Relaxed surfaces of Ti3Si5Al (Cmcm)

Miller indices refer to the conventional cell with roughly a = 3.6 Å, b = 13.5 Å, c = 10.7 Å. A slab's termination, or an adsorbate's site, needn't be the most stable one. Unless it was free, the lattice is the bulk crystal's, which may come from another functional.

A (010) slab with H added as an adsorbate (8 Al, 1 H, 40 Si and 24 Ti atoms), relaxed in r2SCAN with the first 36 atoms held:
73
Lattice="7.1378 0 0 0 10.7705 0 0 0 26.6408" pbc="T T F"
Si 0 6.309 6.295
Si 3.569 6.309 6.295
Si 0 9.847 6.295
Si 3.569 9.847 6.295
Si 0 2.693 6.378
Si 3.569 2.693 6.378
Ti 1.784 8.078 6.631
Ti 5.353 8.078 6.631
Ti 1.784 0.865 6.66
Ti 5.353 0.865 6.66
Ti 1.784 4.52 6.66
Ti 5.353 4.52 6.66
Si 0 0.877 8.684
Si 3.569 0.877 8.684
Al 1.784 2.693 8.685
Al 5.353 2.693 8.685
Si 0 4.508 8.684
Si 3.569 4.508 8.684
Si 1.784 6.252 8.671
Si 5.353 6.252 8.671
Al 0 8.078 8.703
Al 3.569 8.078 8.703
Si 1.784 9.903 8.671
Si 5.353 9.903 8.671
Ti 0 6.245 10.716
Ti 3.569 6.245 10.716
Ti 0 9.911 10.716
Ti 3.569 9.911 10.716
Ti 0 2.693 10.755
Ti 3.569 2.693 10.755
Si 1.784 8.078 11.203
Si 5.353 8.078 11.203
Si 1.784 0.924 11.303
Si 5.353 0.924 11.303
Si 1.784 4.461 11.303
Si 5.353 4.461 11.303
Si 1.787 6.31 12.84
Si 5.351 6.31 12.84
Si 1.782 9.846 12.836
Si 5.355 9.846 12.836
Si 1.786 2.693 12.941
Si 5.352 2.693 12.941
Ti 0 0.862 13.422
Ti 3.569 0.854 13.414
Ti 0 4.526 13.415
Ti 3.569 4.525 13.43
Ti 0 8.075 13.388
Ti 3.569 8.083 13.38
Al 0 2.693 15.446
Al 3.569 2.686 15.436
Si 1.787 0.869 15.469
Si 5.351 0.869 15.469
Si 1.784 4.518 15.486
Si 5.354 4.518 15.486
Si 0 6.258 15.475
Si 3.569 6.263 15.458
Al 1.787 8.078 15.46
Al 5.35 8.078 15.46
Si 0 9.898 15.454
Si 3.569 9.897 15.459
Ti 1.775 2.702 17.514
Ti 5.363 2.702 17.514
Ti 1.774 6.244 17.487
Ti 5.364 6.244 17.487
Ti 1.788 9.91 17.481
Ti 5.35 9.91 17.481
Si 0 8.077 17.724
Si 0 0.937 17.813
Si 3.569 4.465 17.78
Si 3.569 8.072 17.794
Si 3.569 0.939 17.869
Si 0 4.484 18.464
H 0 4.522 19.981

A (010) slab with H added as an adsorbate (8 Al, 1 H, 40 Si and 24 Ti atoms), relaxed in r2SCAN with the first 36 atoms held:
73
Lattice="7.1378 0 0 0 10.7705 0 0 0 26.6408" pbc="T T F"
Si 0 6.309 6.295
Si 3.569 6.309 6.295
Si 0 9.847 6.295
Si 3.569 9.847 6.295
Si 0 2.693 6.378
Si 3.569 2.693 6.378
Ti 1.784 8.078 6.631
Ti 5.353 8.078 6.631
Ti 1.784 0.865 6.66
Ti 5.353 0.865 6.66
Ti 1.784 4.52 6.66
Ti 5.353 4.52 6.66
Si 0 0.877 8.684
Si 3.569 0.877 8.684
Al 1.784 2.693 8.685
Al 5.353 2.693 8.685
Si 0 4.508 8.684
Si 3.569 4.508 8.684
Si 1.784 6.252 8.671
Si 5.353 6.252 8.671
Al 0 8.078 8.703
Al 3.569 8.078 8.703
Si 1.784 9.903 8.671
Si 5.353 9.903 8.671
Ti 0 6.245 10.716
Ti 3.569 6.245 10.716
Ti 0 9.911 10.716
Ti 3.569 9.911 10.716
Ti 0 2.693 10.755
Ti 3.569 2.693 10.755
Si 1.784 8.078 11.203
Si 5.353 8.078 11.203
Si 1.784 0.924 11.303
Si 5.353 0.924 11.303
Si 1.784 4.461 11.303
Si 5.353 4.461 11.303
Si 1.786 6.31 12.831
Si 5.356 6.31 12.842
Si 1.789 9.843 12.84
Si 5.357 9.843 12.838
Si 1.789 2.69 12.934
Si 5.358 2.693 12.937
Ti 0.003 0.857 13.425
Ti 3.576 0.86 13.419
Ti 0.007 4.524 13.424
Ti 3.565 4.527 13.424
Ti 0.005 8.074 13.397
Ti 3.572 8.075 13.393
Al 0.001 2.687 15.432
Al 3.574 2.691 15.43
Si 1.797 0.863 15.455
Si 5.358 0.862 15.463
Si 1.777 4.509 15.461
Si 5.361 4.517 15.455
Si 3.574 6.259 15.464
Si 7.134 6.251 15.461
Al 1.783 8.076 15.486
Al 5.358 8.082 15.47
Si 0.008 9.903 15.467
Si 3.577 9.893 15.455
Ti 1.808 9.953 17.448
Ti 1.795 2.705 17.508
Ti 5.351 2.695 17.503
Ti 1.779 6.249 17.527
Ti 5.331 6.229 17.453
Ti 5.373 9.915 17.498
Si 0.007 0.938 17.84
Si 7.133 4.45 17.83
Si 3.599 8.101 17.764
Si 3.587 0.935 17.858
Si 3.557 4.47 17.882
Si 0.068 8.046 17.921
H 0.983 7.169 18.995

A (010) slab with H added as an adsorbate (8 Al, 1 H, 40 Si and 24 Ti atoms), relaxed in r2SCAN with the first 36 atoms held:
73
Lattice="7.1378 0 0 0 10.7705 0 0 0 26.6408" pbc="T T F"
Si 0 6.309 6.295
Si 3.569 6.309 6.295
Si 0 9.847 6.295
Si 3.569 9.847 6.295
Si 0 2.693 6.378
Si 3.569 2.693 6.378
Ti 1.784 8.078 6.631
Ti 5.353 8.078 6.631
Ti 1.784 0.865 6.66
Ti 5.353 0.865 6.66
Ti 1.784 4.52 6.66
Ti 5.353 4.52 6.66
Si 0 0.877 8.684
Si 3.569 0.877 8.684
Al 1.784 2.693 8.685
Al 5.353 2.693 8.685
Si 0 4.508 8.684
Si 3.569 4.508 8.684
Si 1.784 6.252 8.671
Si 5.353 6.252 8.671
Al 0 8.078 8.703
Al 3.569 8.078 8.703
Si 1.784 9.903 8.671
Si 5.353 9.903 8.671
Ti 0 6.245 10.716
Ti 3.569 6.245 10.716
Ti 0 9.911 10.716
Ti 3.569 9.911 10.716
Ti 0 2.693 10.755
Ti 3.569 2.693 10.755
Si 1.784 8.078 11.203
Si 5.353 8.078 11.203
Si 1.784 0.924 11.303
Si 5.353 0.924 11.303
Si 1.784 4.461 11.303
Si 5.353 4.461 11.303
Si 1.785 6.31 12.835
Si 5.353 6.31 12.835
Si 1.785 9.844 12.836
Si 5.353 9.844 12.836
Si 1.785 2.693 12.934
Si 5.353 2.693 12.934
Ti 0 0.858 13.427
Ti 3.569 0.86 13.424
Ti 0 4.527 13.43
Ti 3.569 4.53 13.432
Ti 0 8.075 13.398
Ti 3.569 8.076 13.394
Al 0 2.686 15.429
Al 3.569 2.693 15.432
Si 1.79 0.866 15.464
Si 5.348 0.866 15.464
Si 1.783 4.517 15.463
Si 5.355 4.517 15.463
Si 0 6.262 15.457
Si 3.569 6.264 15.457
Al 1.788 8.08 15.47
Al 5.35 8.08 15.47
Si 0 9.906 15.458
Si 3.569 9.895 15.458
Ti 1.795 2.686 17.506
Ti 5.343 2.686 17.506
Ti 1.773 6.235 17.491
Ti 5.365 6.235 17.491
Ti 1.802 9.923 17.479
Ti 5.336 9.923 17.479
Si 0 0.928 17.844
Si 0 4.399 17.767
Si 3.569 8.074 17.839
Si 0 8.164 17.756
Si 3.569 0.93 17.853
Si 3.569 4.473 17.863
H 0 6.661 18.499

A (010) slab (8 Al, 40 Si and 24 Ti atoms), relaxed in r2SCAN with the first 36 atoms held:
72
Lattice="7.1378 0 0 0 10.7705 0 0 0 26.6408" pbc="T T F"
Si 0 6.309 6.295
Si 3.569 6.309 6.295
Si 0 9.847 6.295
Si 3.569 9.847 6.295
Si 0 2.693 6.378
Si 3.569 2.693 6.378
Ti 1.784 8.078 6.631
Ti 5.353 8.078 6.631
Ti 1.784 0.865 6.66
Ti 5.353 0.865 6.66
Ti 1.784 4.52 6.66
Ti 5.353 4.52 6.66
Si 0 0.877 8.684
Si 3.569 0.877 8.684
Al 1.784 2.693 8.685
Al 5.353 2.693 8.685
Si 0 4.508 8.684
Si 3.569 4.508 8.684
Si 1.784 6.252 8.671
Si 5.353 6.252 8.671
Al 0 8.078 8.703
Al 3.569 8.078 8.703
Si 1.784 9.903 8.671
Si 5.353 9.903 8.671
Ti 0 6.245 10.716
Ti 3.569 6.245 10.716
Ti 0 9.911 10.716
Ti 3.569 9.911 10.716
Ti 0 2.693 10.755
Ti 3.569 2.693 10.755
Si 1.784 8.078 11.203
Si 5.353 8.078 11.203
Si 1.784 0.924 11.303
Si 5.353 0.924 11.303
Si 1.784 4.461 11.303
Si 5.353 4.461 11.303
Si 1.784 6.31 12.837
Si 5.354 6.31 12.837
Si 1.784 9.846 12.837
Si 5.353 9.846 12.837
Si 1.784 2.693 12.937
Si 5.353 2.693 12.937
Ti 0 0.859 13.426
Ti 3.569 0.858 13.426
Ti 0 4.527 13.427
Ti 3.569 4.527 13.427
Ti 0 8.078 13.391
Ti 3.569 8.078 13.391
Al 0 2.692 15.437
Al 3.569 2.693 15.435
Si 1.785 0.865 15.467
Si 5.353 0.865 15.467
Si 1.784 4.52 15.469
Si 5.353 4.52 15.469
Si 0 6.261 15.463
Si 3.569 6.262 15.462
Al 1.784 8.077 15.462
Al 5.354 8.077 15.462
Si 0 9.894 15.463
Si 3.569 9.893 15.462
Ti 1.785 2.691 17.511
Ti 5.353 2.691 17.511
Ti 1.785 6.25 17.485
Ti 5.353 6.25 17.485
Ti 1.784 9.904 17.484
Ti 5.353 9.904 17.484
Si 0 0.921 17.843
Si 3.569 0.92 17.838
Si 0 4.462 17.84
Si 3.569 4.462 17.844
Si 0 8.077 17.77
Si 3.569 8.078 17.768

A (133) slab (8 Al, 40 Si and 24 Ti atoms), relaxed in r2SCAN:
72
Lattice="8.6096 0 0 -1.9523 13.6498 0 0 0 21.694" pbc="T T F"
Si 5.966 0.605 7.226
Si -0.321 5.14 7.321
Si 1.882 9.721 7.31
Si 1.608 2.746 7.446
Al 2.594 5.104 7.429
Si 4.925 9.594 7.38
Si 4.774 2.68 7.514
Si 7.019 7.187 7.513
Si 3.747 7.425 7.494
Si 0.556 11.743 7.501
Al 5.956 11.942 7.483
Ti 3.198 0.641 7.588
Si 0.431 0.665 7.636
Ti 5.506 5.183 7.593
Ti -0.908 9.661 7.585
Ti 7.428 2.704 7.711
Ti 3.206 11.892 7.693
Ti 1.014 7.359 7.812
Ti 3.205 3.461 9.597
Si 5.922 3.484 9.623
Ti 5.364 7.965 9.603
Ti -1.026 12.593 9.631
Si 1.692 12.596 9.585
Al 0.483 3.398 9.691
Si 2.686 7.909 9.71
Si -0.56 8.101 9.652
Al 3.825 10.199 9.66
Si 4.854 12.531 9.745
Ti 5.23 1.005 9.802
Si 7.931 1.108 9.778
Ti 7.446 5.618 9.835
Si 1.571 5.702 9.759
Ti 1.045 10.145 9.793
Si 6.733 10.145 9.845
Si 2.426 1.028 9.946
Si 4.637 5.527 9.894
Si -0.474 10.817 11.748
Si 3.829 1.701 11.849
Si 5.925 6.319 11.8
Ti 0.908 1.7 11.901
Si 0.381 6.144 11.935
Ti 3.115 6.228 11.859
Si 2.631 10.737 11.916
Ti 5.332 10.841 11.892
Si 3.756 12.965 11.949
Al 6.737 1.647 12.034
Si 2.512 3.744 12.042
Si 7.875 3.937 11.984
Al 1.469 8.448 12.003
Ti 5.198 3.881 12.091
Si 4.64 8.362 12.071
Ti 7.357 8.385 12.097
Si -1.692 12.9 12.109
Ti 1.026 12.903 12.063
Ti 0.938 4.487 13.882
Ti 3.133 9.142 13.983
Ti 5.403 13.603 14.001
Ti 2.861 2.185 14.109
Ti 5.056 6.663 14.101
Ti -1.245 11.205 14.106
Si 1.521 11.181 14.058
Si 1.396 0.103 14.193
Si 6.815 4.421 14.2
Si 3.543 4.659 14.181
Si 0.345 9.1 14.248
Si 5.788 9.166 14.18
Al 2.653 13.554 14.211
Si 5.637 2.251 14.314
Al -0.642 6.742 14.265
Si 0.07 2.125 14.384
Si 2.273 6.706 14.373
Si 4.596 11.241 14.468

A (133) slab with H added as an adsorbate (8 Al, 1 H, 40 Si and 24 Ti atoms), relaxed in r2SCAN with the first 36 atoms held:
73
Lattice="8.6096 0 0 -1.9523 13.6498 0 0 0 21.694" pbc="T T F"
Si 5.966 0.605 5.976
Si -0.321 5.14 6.071
Si 4.925 9.594 6.13
Si 1.882 9.721 6.06
Si 1.608 2.746 6.196
Al 2.594 5.104 6.179
Si 3.747 7.425 6.244
Al 5.956 11.942 6.233
Ti 3.198 0.641 6.338
Si 4.774 2.68 6.264
Ti 5.506 5.183 6.343
Si 7.019 7.187 6.263
Ti -0.908 9.661 6.335
Si 0.556 11.743 6.251
Si 0.431 0.665 6.386
Ti 3.206 11.892 6.443
Ti 7.428 2.704 6.461
Ti 1.014 7.359 6.562
Ti 3.205 3.461 8.347
Si 1.692 12.596 8.335
Al 0.483 3.398 8.441
Si 5.922 3.484 8.373
Ti 5.364 7.965 8.353
Si -0.56 8.101 8.402
Al 3.825 10.199 8.41
Ti -1.026 12.593 8.381
Si 7.931 1.108 8.528
Si 1.571 5.702 8.509
Si 2.686 7.909 8.46
Ti 1.045 10.145 8.543
Si 4.854 12.531 8.495
Ti 5.23 1.005 8.552
Si 4.637 5.527 8.644
Ti 7.446 5.618 8.585
Si 6.733 10.145 8.595
Si 2.426 1.028 8.696
Si -0.471 10.819 10.503
Ti 0.914 1.699 10.644
Si 3.821 1.707 10.595
Ti 3.119 6.238 10.615
Si 5.925 6.317 10.571
Ti 5.325 10.845 10.636
Si 7.887 3.933 10.709
Si 0.379 6.151 10.682
Al 1.464 8.45 10.738
Si 2.623 10.742 10.665
Si 3.747 12.966 10.693
Al 6.743 1.641 10.775
Si 2.507 3.754 10.79
Ti 5.202 3.877 10.84
Si 4.639 8.365 10.811
Ti 7.359 8.389 10.841
Ti 1.028 12.905 10.815
Si -1.691 12.901 10.859
Ti 0.932 4.504 12.637
Ti 3.125 9.141 12.721
Ti 5.405 13.605 12.741
Si 1.507 11.186 12.819
Si 1.403 0.103 12.944
Ti 2.874 2.186 12.864
Si 6.857 4.354 12.896
Si 3.539 4.679 12.913
Ti 5.134 6.679 12.929
Si 5.739 9.211 12.877
Ti -1.259 11.21 12.866
Si 0.346 9.093 12.97
Al 2.655 13.534 12.968
Si 0.091 2.124 13.129
Si 5.648 2.21 13.053
Al -0.652 6.749 13.079
Si 2.291 6.713 13.151
Si 4.557 11.269 13.209
H 6.579 7.036 14.098

A (133) slab with H added as an adsorbate (8 Al, 1 H, 40 Si and 24 Ti atoms), relaxed in r2SCAN with the first 36 atoms held:
73
Lattice="8.6096 0 0 -1.9523 13.6498 0 0 0 21.694" pbc="T T F"
Si 5.966 0.605 5.976
Si -0.321 5.14 6.071
Si 4.925 9.594 6.13
Si 1.882 9.721 6.06
Si 1.608 2.746 6.196
Al 2.594 5.104 6.179
Si 3.747 7.425 6.244
Al 5.956 11.942 6.233
Ti 3.198 0.641 6.338
Si 4.774 2.68 6.264
Ti 5.506 5.183 6.343
Si 7.019 7.187 6.263
Ti -0.908 9.661 6.335
Si 0.556 11.743 6.251
Si 0.431 0.665 6.386
Ti 3.206 11.892 6.443
Ti 7.428 2.704 6.461
Ti 1.014 7.359 6.562
Ti 3.205 3.461 8.347
Si 1.692 12.596 8.335
Al 0.483 3.398 8.441
Si 5.922 3.484 8.373
Ti 5.364 7.965 8.353
Si -0.56 8.101 8.402
Al 3.825 10.199 8.41
Ti -1.026 12.593 8.381
Si 7.931 1.108 8.528
Si 1.571 5.702 8.509
Si 2.686 7.909 8.46
Ti 1.045 10.145 8.543
Si 4.854 12.531 8.495
Ti 5.23 1.005 8.552
Si 4.637 5.527 8.644
Ti 7.446 5.618 8.585
Si 6.733 10.145 8.595
Si 2.426 1.028 8.696
Si -0.486 10.838 10.496
Ti 0.907 1.698 10.647
Si 3.828 1.707 10.597
Ti 3.121 6.229 10.615
Si 5.93 6.328 10.553
Ti 5.325 10.85 10.639
Si 7.875 3.938 10.735
Si 0.386 6.144 10.689
Al 1.502 8.432 10.683
Si 2.618 10.747 10.668
Si 3.753 12.973 10.693
Al 6.736 1.653 10.785
Si 2.514 3.743 10.79
Ti 5.203 3.887 10.835
Si 4.632 8.368 10.81
Ti 1.031 12.913 10.82
Ti 7.376 8.405 10.882
Si -1.703 12.902 10.857
Ti 0.949 4.479 12.628
Ti 3.108 9.13 12.728
Ti 5.401 13.601 12.737
Si 1.567 11.218 12.804
Si 1.381 0.1 12.935
Ti 2.858 2.181 12.859
Si 3.559 4.647 12.942
Ti 5.061 6.657 12.857
Si 0.383 9.105 12.944
Si 5.722 9.193 12.893
Ti -1.232 11.172 12.885
Si 6.813 4.425 12.955
Al -0.61 6.716 13.004
Al 2.669 13.584 12.954
Si 0.07 2.12 13.134
Si 5.641 2.27 13.073
Si 2.299 6.681 13.149
Si 4.546 11.267 13.211
H -0.573 9.743 14.079

A (133) slab with H added as an adsorbate (8 Al, 1 H, 40 Si and 24 Ti atoms), relaxed in r2SCAN with the first 36 atoms held:
73
Lattice="8.6096 0 0 -1.9523 13.6498 0 0 0 21.694" pbc="T T F"
Si 5.966 0.605 5.976
Si -0.321 5.14 6.071
Si 4.925 9.594 6.13
Si 1.882 9.721 6.06
Si 1.608 2.746 6.196
Al 2.594 5.104 6.179
Si 3.747 7.425 6.244
Al 5.956 11.942 6.233
Ti 3.198 0.641 6.338
Si 4.774 2.68 6.264
Ti 5.506 5.183 6.343
Si 7.019 7.187 6.263
Ti -0.908 9.661 6.335
Si 0.556 11.743 6.251
Si 0.431 0.665 6.386
Ti 3.206 11.892 6.443
Ti 7.428 2.704 6.461
Ti 1.014 7.359 6.562
Ti 3.205 3.461 8.347
Si 1.692 12.596 8.335
Al 0.483 3.398 8.441
Si 5.922 3.484 8.373
Ti 5.364 7.965 8.353
Si -0.56 8.101 8.402
Al 3.825 10.199 8.41
Ti -1.026 12.593 8.381
Si 7.931 1.108 8.528
Si 1.571 5.702 8.509
Si 2.686 7.909 8.46
Ti 1.045 10.145 8.543
Si 4.854 12.531 8.495
Ti 5.23 1.005 8.552
Si 4.637 5.527 8.644
Ti 7.446 5.618 8.585
Si 6.733 10.145 8.595
Si 2.426 1.028 8.696
Si -0.496 10.849 10.475
Ti 0.91 1.709 10.644
Si 3.83 1.702 10.601
Ti 3.128 6.231 10.609
Si 5.939 6.322 10.552
Ti 5.333 10.842 10.648
Si 7.874 3.937 10.735
Si 0.396 6.135 10.669
Al 1.51 8.418 10.727
Si 2.611 10.741 10.703
Si 3.744 12.969 10.712
Al 6.739 1.648 10.78
Si 2.518 3.747 10.792
Ti 5.203 3.884 10.837
Si 4.674 8.36 10.829
Si -1.708 12.931 10.836
Ti 1.024 12.912 10.814
Ti 7.39 8.395 10.887
Ti 0.943 4.486 12.626
Ti 3.154 9.139 12.716
Ti 5.409 13.609 12.746
Ti -1.302 11.252 12.818
Si 1.408 0.106 12.945
Ti 2.865 2.189 12.859
Si 3.546 4.668 12.946
Al -0.676 6.68 12.95
Ti 5.07 6.658 12.857
Si 5.785 9.185 12.943
Si 1.522 11.222 12.868
Si 6.806 4.39 12.957
Si 0.363 9.126 12.982
Al 2.646 13.548 12.996
Si 0.088 2.124 13.137
Si 5.632 2.24 13.06
Si 2.282 6.719 13.102
Si 4.587 11.254 13.219
H 0.025 8.84 14.429
